Relaxed structures: Fm-3m Au(111) on Ia-3 Y2O3(110)

22 cells of Au(111) on 2 of Y2O3(110), with [3-41] along [001]; the film is strained by +2.4% and −3.9% in the plane and +1.1% along its normal. The learned potential PET-MAD placed the film on the substrate, for up to three pairs of terminations. DFT then relaxed up to 6 Å on each side of the interface, with the rest of the substrate held and the rest of the film rigid, and the same atoms of each slab alone.

The interface (Au110O120Y80), relaxed in r2SCAN+rVV10:
310
Lattice="6.1113 8.6428 0 -12.2227 8.6428 0 0 0 43.2" pbc="T T F"
O -7.068 9.467 6.942
O 2.099 9.467 6.942
O -5.24 5.138 7.029
Y 1.737 5.123 6.989
O -3.744 8.007 6.955
O 5.423 8.007 6.955
O -8.296 13.781 7.029
Y -1.319 13.765 6.989
O -0.431 5.522 7.151
Y -1.753 7.263 7.203
Y -7.842 11.571 7.19
Y 1.325 11.571 7.19
O -3.487 14.165 7.151
Y -4.809 15.906 7.203
O 2.05 3.072 7.275
O -2.675 3.271 7.337
O -1.006 11.714 7.275
O -5.731 11.913 7.337
Y -4.915 9.826 7.363
Y 4.252 9.826 7.363
Y -4.772 6.605 8.567
Y 4.395 6.605 8.567
O -9.924 8.548 8.567
O -0.757 8.548 8.567
O -7.128 6.404 8.698
O 2.039 6.404 8.698
Y -1.496 4.283 8.818
Y -4.552 12.926 8.818
O -0.489 2.272 8.852
Y -7.665 8.625 8.885
Y 1.502 8.625 8.885
O -3.545 10.914 8.852
O -2.563 6.33 8.974
O -5.618 14.972 8.974
O -5.429 8.737 9.221
O 3.738 8.737 9.221
Y -10.536 10.656 9.17
Y -1.369 10.656 9.17
O -8.204 10.816 9.213
O 0.963 10.816 9.213
O -2.573 3.25 10.632
O -5.1 5.609 10.611
Y -1.328 7.403 10.584
O -5.628 11.893 10.632
O -8.156 14.252 10.611
Y -4.384 16.046 10.584
O -0.473 5.261 10.715
O -3.529 13.904 10.715
Y -1.347 1.367 10.795
Y -7.439 5.679 10.814
Y 1.728 5.679 10.814
Y -4.403 10.01 10.795
O 2.052 3.471 10.881
O -1.004 12.114 10.881
Y -4.769 3.394 11.035
O -8.332 7.836 10.957
O 0.835 7.836 10.957
O -11.372 9.431 10.97
O -2.205 9.431 10.97
Y -7.825 12.037 11.035
O -5.25 8.638 12.344
O 3.917 8.638 12.344
Y -1.726 4.462 12.42
O -2.329 6.713 12.426
Y -4.782 13.105 12.42
O -5.385 15.356 12.426
O -8.44 10.482 12.582
O 0.727 10.482 12.582
Y 1.528 2.161 12.664
O -0.727 2.482 12.745
Y -4.583 6.482 12.664
Y 4.583 6.482 12.664
Y -1.528 10.803 12.664
O -3.782 11.125 12.745
O -6.838 6.251 12.902
O 2.329 6.251 12.902
Y -7.441 8.502 12.907
Y 1.726 8.502 12.907
O -3.917 4.326 12.983
O -6.973 12.969 12.983
Y -1.329 0.94 14.292
Y -4.385 9.583 14.292
O 2.194 3.515 14.371
O -0.862 5.123 14.38
O -0.862 12.158 14.371
O -3.917 13.766 14.38
Y -1.726 7.282 14.535
O -11.228 9.496 14.452
O -2.061 9.496 14.452
Y -7.838 11.603 14.535
Y 1.329 11.603 14.535
Y -4.782 15.924 14.535
O -8.694 7.704 14.617
O 0.473 7.704 14.617
O -4.05 7.377 14.69
O 5.117 7.377 14.69
O -6.584 9.722 14.699
O 2.583 9.722 14.699
Y -7.838 5.542 14.778
Y 1.329 5.542 14.778
O -3.782 4.231 16.087
O -6.838 12.874 16.087
O -0.994 2.119 16.168
Y 1.329 2.301 16.163
O -4.05 10.761 16.168
Y -1.726 10.944 16.163
O -6.584 6.624 16.325
O 2.583 6.624 16.325
Y -1.528 4.321 16.406
Y -7.639 8.643 16.406
Y 1.528 8.643 16.406
Y -4.583 12.964 16.406
O -8.694 10.661 16.487
O 0.473 10.661 16.487
Y -4.385 6.342 16.649
O -2.061 6.524 16.644
Y -7.441 14.984 16.649
O -5.117 15.167 16.644
O 0.727 4.412 16.725
O -2.329 13.055 16.725
Y -4.385 3.101 18.034
Y -7.441 11.743 18.034
O -8.694 7.563 18.113
O 0.473 7.563 18.113
O -11.228 9.908 18.122
O -2.061 9.908 18.122
O -6.584 9.582 18.195
O 2.583 9.582 18.195
Y -1.329 1.361 18.277
Y -7.441 5.683 18.277
Y 1.726 5.683 18.277
Y -4.385 10.004 18.277
O -2.194 3.52 18.433
O -5.25 5.128 18.441
O -4.05 7.79 18.36
O 5.117 7.79 18.36
O -5.25 12.163 18.433
O -8.306 13.77 18.441
Y -10.893 7.703 18.52
Y -1.726 7.703 18.52
O 0.85 4.324 19.828
O -2.214 12.949 19.811
Y -7.841 8.789 19.911
Y 1.319 8.785 19.904
O -8.422 11.034 19.915
O 0.729 11.033 19.91
O -2.333 6.164 20.088
Y -4.584 6.494 20.136
Y 4.585 6.493 20.145
Y -10.686 10.797 20.138
Y -1.53 10.788 20.139
O -5.391 14.803 20.083
O -6.834 6.813 20.2
O 2.331 6.815 20.216
O -0.731 1.928 20.391
Y -1.317 4.18 20.37
O -3.787 10.55 20.417
Y -4.381 12.816 20.373
O -10.038 8.642 20.453
O -0.879 8.628 20.47
Y -7.426 5.286 21.753
Y 1.756 5.29 21.78
O -5.126 5.171 21.878
O -3.949 7.817 21.918
O 5.208 7.844 21.906
O -6.93 9.459 21.876
O 2.196 9.471 21.864
O -8.168 13.839 21.916
Y -7.795 11.639 22.036
Y 1.356 11.638 22.015
O 2.121 3.087 22.126
O -2.547 3.399 22.138
Y -1.761 7.27 22.097
O -0.968 11.707 22.144
Y -4.807 15.921 22.086
O -0.467 5.411 22.202
O -5.577 12.022 22.152
O -3.522 14.037 22.177
Y -1.688 1.247 22.344
Y -4.741 9.866 22.379
O -9.888 8.668 23.424
O -0.738 8.674 23.433
O -7.096 6.543 23.475
O 2.092 6.535 23.55
Y -4.856 6.616 23.596
Y 4.357 6.672 23.617
O -0.343 2.397 23.653
Y -1.442 4.321 23.781
Y -7.67 8.636 23.797
Y 1.501 8.627 23.776
O -3.449 11.014 23.811
Y -4.515 13.006 23.779
O -5.762 14.759 23.819
O -2.746 6.062 23.907
Y -10.433 10.647 23.959
Y -1.286 10.635 23.978
O -8.18 10.864 24.076
O 0.984 10.906 24.108
O -5.419 8.674 24.24
O 3.7 8.775 24.214
Au 1.652 11.565 26.227
Au -3.363 5.694 26.385
Au 2.16 6.401 26.424
Au -5.068 8.167 26.429
Au 3.362 9.152 26.43
Au -3.883 10.83 26.424
Au -6.136 5.258 26.481
Au -6.719 10.503 26.541
Au -8.406 12.77 26.454
Au -2.8 13.516 26.529
Au -4.491 15.837 26.452
Au 0.019 0.916 26.58
Au -1.705 3.262 26.632
Au 1.066 3.673 26.56
Au -0.587 6.012 26.56
Au -2.248 8.419 26.564
Au -5.608 13.13 26.639
Au -7.838 7.546 26.673
Au 0.499 8.73 26.682
Au -9.442 9.902 26.727
Au -7.256 15.426 26.668
Au -1.107 11.188 26.817
Au -4.89 6.435 28.818
Au -3.271 4.043 28.869
Au 2.325 4.808 28.945
Au 3.389 7.584 28.937
Au -6.566 8.743 28.944
Au -3.792 9.124 28.9
Au 1.792 9.976 28.852
Au -1.58 1.623 28.964
Au 1.2 2.062 29.007
Au -0.473 4.398 29.002
Au -7.645 5.94 29.006
Au -2.133 6.742 28.952
Au 0.663 7.113 29
Au -9.345 8.292 29.031
Au -0.998 9.483 29.045
Au -8.231 11.113 28.989
Au -5.443 11.445 28.959
Au -2.703 11.878 29.018
Au 0.141 12.3 29.012
Au -7.136 13.818 29.018
Au -4.339 14.244 28.971
Au -6.012 16.573 28.975
Au -3.095 2.375 31.342
Au -0.317 2.768 31.342
Au -4.762 4.732 31.342
Au -1.984 5.125 31.342
Au 0.794 5.518 31.342
Au 3.572 5.91 31.342
Au -9.206 6.696 31.342
Au -6.428 7.089 31.342
Au -3.651 7.482 31.342
Au -0.873 7.875 31.342
Au 1.905 8.268 31.342
Au 4.683 8.66 31.342
Au -10.873 9.053 31.342
Au -8.095 9.446 31.342
Au -5.317 9.839 31.342
Au -2.54 10.232 31.342
Au 0.238 10.625 31.342
Au -9.762 11.803 31.342
Au -6.984 12.196 31.342
Au -4.206 12.589 31.342
Au -1.428 12.982 31.342
Au -5.873 14.946 31.342
Au -0.14 1.072 33.74
Au -1.807 3.429 33.74
Au 0.971 3.822 33.74
Au -6.252 5.394 33.74
Au -3.474 5.787 33.74
Au -0.696 6.179 33.74
Au 2.082 6.572 33.74
Au 4.86 6.965 33.74
Au -7.919 7.751 33.74
Au -5.141 8.144 33.74
Au -2.363 8.537 33.74
Au 0.415 8.929 33.74
Au 3.193 9.322 33.74
Au -9.585 10.108 33.74
Au -6.807 10.501 33.74
Au -4.029 10.894 33.74
Au -1.252 11.287 33.74
Au 1.526 11.679 33.74
Au -8.474 12.858 33.74
Au -5.696 13.251 33.74
Au -2.918 13.644 33.74
Au -4.585 16.001 33.74
Au -1.629 1.74 36.199
Au 1.149 2.133 36.199
Au -3.295 4.098 36.199
Au -0.517 4.49 36.199
Au 2.26 4.883 36.199
Au -7.74 6.062 36.199
Au -4.962 6.455 36.199
Au -2.184 6.848 36.199
Au 0.594 7.24 36.199
Au 3.372 7.633 36.199
Au -9.407 8.419 36.199
Au -6.629 8.812 36.199
Au -3.851 9.205 36.199
Au -1.073 9.598 36.199
Au 1.705 9.99 36.199
Au -8.295 11.169 36.199
Au -5.518 11.562 36.199
Au -2.74 11.955 36.199
Au 0.038 12.347 36.199
Au -7.184 13.919 36.199
Au -4.407 14.312 36.199
Au -6.073 16.669 36.199

The strained slab of Fm-3m Au(111) alone (Au110), relaxed in r2SCAN+rVV10:
110
Lattice="6.1113 8.6428 0 -12.2227 8.6428 0 0 0 23.04" pbc="T T F"
Au -0.032 0.893 6.735
Au -1.699 3.251 6.735
Au 1.079 3.643 6.735
Au -6.144 5.215 6.735
Au -3.366 5.608 6.735
Au -0.588 6 6.735
Au 2.19 6.393 6.735
Au -7.81 7.572 6.736
Au -5.032 7.965 6.735
Au -2.254 8.358 6.735
Au 0.524 8.751 6.735
Au 3.301 9.144 6.736
Au -9.477 9.929 6.735
Au -6.699 10.323 6.735
Au -3.921 10.715 6.735
Au -1.143 11.107 6.735
Au 1.635 11.501 6.735
Au -8.366 12.68 6.735
Au -5.588 13.072 6.735
Au -2.81 13.464 6.735
Au -7.254 15.429 6.735
Au -4.476 15.821 6.735
Au -1.557 1.606 9.152
Au 1.221 1.999 9.152
Au -3.224 3.963 9.152
Au -0.446 4.356 9.152
Au 2.332 4.748 9.152
Au -7.669 5.927 9.152
Au -4.891 6.32 9.152
Au -2.113 6.713 9.152
Au 0.665 7.106 9.152
Au 3.443 7.498 9.152
Au -9.335 8.284 9.152
Au -6.557 8.677 9.152
Au -3.78 9.07 9.152
Au -1.002 9.463 9.152
Au 1.776 9.856 9.152
Au -8.224 11.034 9.152
Au -5.446 11.427 9.152
Au -2.668 11.82 9.152
Au 0.11 12.213 9.152
Au -7.113 13.784 9.152
Au -4.335 14.177 9.152
Au -6.002 16.534 9.152
Au -3.075 2.319 11.522
Au -0.297 2.712 11.522
Au -4.741 4.676 11.522
Au -1.963 5.069 11.522
Au 0.815 5.462 11.522
Au 3.592 5.855 11.522
Au -9.186 6.641 11.522
Au -6.408 7.033 11.522
Au -3.63 7.426 11.522
Au -0.852 7.819 11.522
Au 1.926 8.212 11.522
Au 4.704 8.605 11.522
Au -10.853 8.998 11.522
Au -8.075 9.39 11.522
Au -5.297 9.783 11.522
Au -2.519 10.176 11.522
Au 0.259 10.569 11.522
Au -9.741 11.748 11.522
Au -6.964 12.14 11.522
Au -4.186 12.533 11.522
Au -1.408 12.926 11.522
Au -5.852 14.89 11.522
Au -0.12 1.017 13.919
Au -1.787 3.374 13.919
Au 0.991 3.767 13.919
Au -6.231 5.338 13.919
Au -3.453 5.731 13.919
Au -0.676 6.124 13.919
Au 2.102 6.517 13.919
Au 4.88 6.91 13.919
Au -7.898 7.695 13.919
Au -5.12 8.088 13.919
Au -2.342 8.481 13.919
Au 0.436 8.874 13.919
Au 3.213 9.267 13.919
Au -9.565 10.052 13.919
Au -6.787 10.445 13.919
Au -4.009 10.838 13.919
Au -1.231 11.231 13.919
Au 1.547 11.624 13.919
Au -8.454 12.802 13.919
Au -5.676 13.195 13.919
Au -2.898 13.588 13.919
Au -4.565 15.945 13.919
Au -1.608 1.685 16.379
Au 1.17 2.078 16.379
Au -3.275 4.042 16.379
Au -0.497 4.435 16.379
Au 2.281 4.828 16.379
Au -7.719 6.006 16.379
Au -4.941 6.399 16.379
Au -2.164 6.792 16.379
Au 0.614 7.185 16.379
Au 3.392 7.578 16.379
Au -9.386 8.363 16.379
Au -6.608 8.756 16.379
Au -3.83 9.149 16.379
Au -1.053 9.542 16.379
Au 1.725 9.935 16.379
Au -8.275 11.113 16.379
Au -5.497 11.506 16.379
Au -2.719 11.899 16.379
Au 0.059 12.292 16.379
Au -7.164 13.863 16.379
Au -4.386 14.256 16.379
Au -6.053 16.613 16.379

The interface (Au110O120Y80), relaxed in r2SCAN+rVV10:
310
Lattice="6.1113 8.6428 0 -12.2227 8.6428 0 0 0 43.2" pbc="T T F"
O 0.858 4.26 6.872
O -8.394 10.981 6.935
O 0.773 10.981 6.935
O -2.197 12.902 6.872
O -2.515 5.924 7.09
O -6.718 6.985 7.133
O 2.449 6.985 7.133
Y -7.908 8.86 7.061
Y 1.259 8.86 7.061
O -5.571 14.566 7.09
Y 1.542 2.227 7.24
Y -1.514 10.87 7.24
Y -4.557 6.529 7.267
Y 4.61 6.529 7.267
O -0.659 1.963 7.442
Y -1.24 4.171 7.414
O -3.715 10.606 7.442
Y -4.295 12.814 7.414
O -9.955 8.663 7.479
O -0.788 8.663 7.479
Y -7.443 5.346 8.581
Y 1.724 5.346 8.581
O -3.915 7.834 8.816
O 5.252 7.834 8.816
O -5.128 5.229 8.858
Y -1.715 7.266 8.891
O -6.97 9.462 8.88
O 2.197 9.462 8.88
O -8.183 13.872 8.858
Y -4.771 15.909 8.891
Y -7.813 11.641 8.971
Y 1.353 11.641 8.971
O -2.564 3.384 9.113
O -0.466 5.402 9.114
O -5.62 12.027 9.113
O -3.521 14.044 9.114
Y -1.69 1.26 9.218
O 2.087 3.109 9.158
Y -4.746 9.903 9.218
O -0.969 11.751 9.158
O -9.899 8.544 10.528
O -0.732 8.544 10.528
O -7.11 6.441 10.603
O 2.057 6.441 10.603
Y -4.788 6.633 10.648
Y 4.379 6.633 10.648
O -0.462 2.312 10.794
O -3.517 10.955 10.794
Y -1.515 4.332 10.867
O -2.58 6.342 10.929
Y -7.643 8.645 10.881
Y 1.524 8.645 10.881
Y -4.57 12.975 10.867
O -5.636 14.985 10.929
Y -10.487 10.668 11.098
Y -1.32 10.668 11.098
O -8.169 10.855 11.099
O 0.998 10.855 11.099
O -5.371 8.72 11.191
O 3.796 8.72 11.191
Y -10.496 7.422 12.488
Y -1.329 7.422 12.488
O -2.583 3.242 12.567
O -0.473 5.26 12.649
O -5.117 5.587 12.576
O -5.638 11.884 12.567
O -3.529 13.903 12.649
O -8.173 14.229 12.576
Y -1.329 1.361 12.731
Y -7.441 5.683 12.731
Y 1.726 5.683 12.731
Y -4.385 10.004 12.731
O 2.061 3.468 12.813
O -0.994 12.111 12.813
O -8.306 7.841 12.886
O 0.861 7.841 12.886
O -11.361 9.449 12.895
O -2.194 9.449 12.895
Y -4.782 3.381 12.974
Y -7.838 12.024 12.974
O -5.25 8.638 14.283
O 3.917 8.638 14.283
Y -1.726 4.462 14.359
O -2.329 6.713 14.364
Y -4.782 13.105 14.359
O -5.385 15.356 14.364
O -8.44 10.482 14.521
O 0.727 10.482 14.521
Y 1.528 2.161 14.602
Y -4.583 6.482 14.602
Y 4.583 6.482 14.602
Y -1.528 10.803 14.602
O -0.727 2.482 14.684
O -3.782 11.125 14.684
O -6.838 6.251 14.84
O 2.329 6.251 14.84
Y -7.441 8.502 14.845
Y 1.726 8.502 14.845
O -3.917 4.326 14.921
O -6.973 12.969 14.921
Y -1.329 0.94 16.23
Y -4.385 9.583 16.23
O 2.194 3.515 16.309
O -0.862 5.123 16.318
O -0.862 12.158 16.309
O -3.917 13.766 16.318
O -11.228 9.496 16.391
O -2.061 9.496 16.391
Y -1.726 7.282 16.473
Y -7.838 11.603 16.473
Y 1.329 11.603 16.473
Y -4.782 15.924 16.473
O -4.05 7.377 16.629
O 5.117 7.377 16.629
O -8.694 7.704 16.556
O 0.473 7.704 16.556
O -6.584 9.722 16.637
O 2.583 9.722 16.637
Y -7.838 5.542 16.717
Y 1.329 5.542 16.717
O -3.782 4.231 18.025
O -6.838 12.874 18.025
O -0.994 2.119 18.107
Y 1.329 2.301 18.101
O -4.05 10.761 18.107
Y -1.726 10.944 18.101
Y -1.528 4.321 18.345
O -6.584 6.624 18.263
O 2.583 6.624 18.263
Y -7.639 8.643 18.345
Y 1.528 8.643 18.345
Y -4.583 12.964 18.345
O -8.694 10.661 18.426
O 0.473 10.661 18.426
Y -4.385 6.342 18.588
O -2.061 6.524 18.582
Y -7.441 14.984 18.588
O -5.117 15.167 18.582
O 0.727 4.412 18.664
O -2.329 13.055 18.664
Y -4.38 3.109 19.975
O -8.705 7.548 20.037
O 0.457 7.553 20.041
Y -7.437 11.759 19.973
O -6.581 9.585 20.117
O 2.585 9.58 20.132
O -11.219 9.897 20.064
O -2.061 9.912 20.073
Y -1.333 1.366 20.205
Y -7.434 5.674 20.215
Y 1.734 5.677 20.208
Y -4.392 10.013 20.206
O -4.044 7.796 20.284
O 5.128 7.796 20.27
O -8.315 13.778 20.349
O -2.179 3.539 20.389
O -5.255 5.128 20.355
Y -1.744 7.71 20.432
O -5.241 12.195 20.417
Y -4.794 16.34 20.429
O 0.929 4.291 21.819
Y -7.826 8.757 21.821
Y 1.32 8.762 21.833
O -8.462 11.01 21.815
O 0.672 11.012 21.805
O -2.197 12.976 21.839
O -2.292 6.17 22.014
O -5.373 14.82 22.03
Y -4.603 6.463 22.132
Y 4.553 6.494 22.121
O -6.844 6.795 22.146
Y -10.692 10.778 22.096
Y -1.547 10.801 22.125
O 2.309 6.791 22.159
O -0.718 1.95 22.305
O -3.795 10.59 22.308
Y -1.316 4.183 22.4
O -10.022 8.64 22.435
Y -4.385 12.845 22.442
O -0.871 8.643 22.457
O -5.199 5.031 23.627
O -6.864 9.487 23.633
O -8.197 13.641 23.593
Y -7.394 5.233 23.693
Y 1.808 5.194 23.659
O -3.817 7.856 23.718
O 5.291 7.938 23.66
O 2.229 9.482 23.675
Y -1.731 7.261 23.838
Y -4.851 15.984 23.832
O -2.608 3.33 23.926
Y -7.799 11.555 23.872
Y 1.305 11.576 23.865
Y -4.825 9.763 24.027
Y 4.268 9.833 24.022
O -0.35 5.544 24.089
O -10.106 11.592 24.134
O -1.028 11.678 24.131
O -5.539 11.929 24.108
O -3.468 14.301 24.121
Au 1.762 2.544 26.331
Au -4.941 11.964 26.426
Au -2.682 4.471 26.483
Au 0.07 4.964 26.455
Au -4.307 6.858 26.505
Au 1.248 7.64 26.538
Au -8.808 8.783 26.542
Au -2.069 12.227 26.506
Au -3.708 14.633 26.458
Au -7.073 6.462 26.641
Au -11.559 8.448 26.641
Au -0.424 9.926 26.553
Au -6.538 14.342 26.617
Au -0.985 2.151 26.721
Au -5.444 4.13 26.699
Au 2.903 5.308 26.663
Au 4.011 8.017 26.669
Au -3.239 9.596 26.67
Au 2.327 10.371 26.703
Au -1.555 7.298 26.792
Au -6.054 9.162 26.759
Au -7.702 11.541 26.849
Au 0.299 3.319 28.928
Au -3.632 13.065 28.869
Au -4.173 5.24 29.002
Au -1.416 5.571 29.01
Au 1.338 6.028 28.996
Au -8.667 7.176 28.999
Au -10.308 9.628 28.958
Au -4.753 10.381 29.014
Au -1.962 10.736 29.029
Au 0.81 11.116 29.041
Au -6.377 12.71 29.046
Au -0.881 13.463 29.036
Au -5.274 15.426 28.997
Au -2.51 2.887 29.052
Au 4.157 6.393 29.062
Au -5.857 7.537 29.067
Au -3.106 7.975 29.081
Au -0.287 8.393 29.067
Au 2.489 8.739 29.057
Au 5.271 9.147 29.079
Au -7.541 9.884 29.099
Au -9.198 12.318 29.07
Au 0.399 1.631 31.402
Au -4.046 3.595 31.402
Au -1.268 3.988 31.402
Au 1.51 4.381 31.402
Au -5.712 5.952 31.402
Au -2.934 6.345 31.402
Au -0.157 6.738 31.402
Au 2.621 7.131 31.402
Au -10.157 7.917 31.402
Au -7.379 8.309 31.402
Au -4.601 8.702 31.402
Au -1.823 9.095 31.402
Au 0.954 9.488 31.402
Au 3.732 9.881 31.402
Au -9.046 10.666 31.402
Au -6.268 11.059 31.402
Au -3.49 11.452 31.402
Au -0.712 11.845 31.402
Au -7.935 13.416 31.402
Au -5.157 13.809 31.402
Au -2.379 14.202 31.402
Au -6.824 16.166 31.402
Au -1.091 2.293 33.799
Au 1.687 2.686 33.799
Au -5.536 4.257 33.799
Au -2.758 4.65 33.799
Au 0.02 5.043 33.799
Au 2.798 5.436 33.799
Au -7.202 6.614 33.799
Au -4.425 7.007 33.799
Au -1.647 7.4 33.799
Au 1.131 7.793 33.799
Au 3.909 8.185 33.799
Au -11.647 8.578 33.799
Au -8.869 8.971 33.799
Au -6.091 9.364 33.799
Au -3.313 9.757 33.799
Au -0.536 10.15 33.799
Au 2.242 10.543 33.799
Au -7.758 11.721 33.799
Au -4.98 12.114 33.799
Au -2.202 12.507 33.799
Au -6.647 14.471 33.799
Au -3.869 14.864 33.799
Au -2.579 2.961 36.259
Au 0.199 3.354 36.259
Au -4.246 5.318 36.259
Au -1.468 5.711 36.259
Au 1.31 6.104 36.259
Au 4.088 6.497 36.259
Au -8.691 7.282 36.259
Au -5.913 7.675 36.259
Au -3.135 8.068 36.259
Au -0.357 8.461 36.259
Au 2.421 8.854 36.259
Au 5.199 9.246 36.259
Au -10.357 9.639 36.259
Au -7.579 10.032 36.259
Au -4.801 10.425 36.259
Au -2.024 10.818 36.259
Au 0.754 11.211 36.259
Au -9.246 12.389 36.259
Au -6.468 12.782 36.259
Au -3.69 13.175 36.259
Au -0.912 13.568 36.259
Au -5.357 15.532 36.259
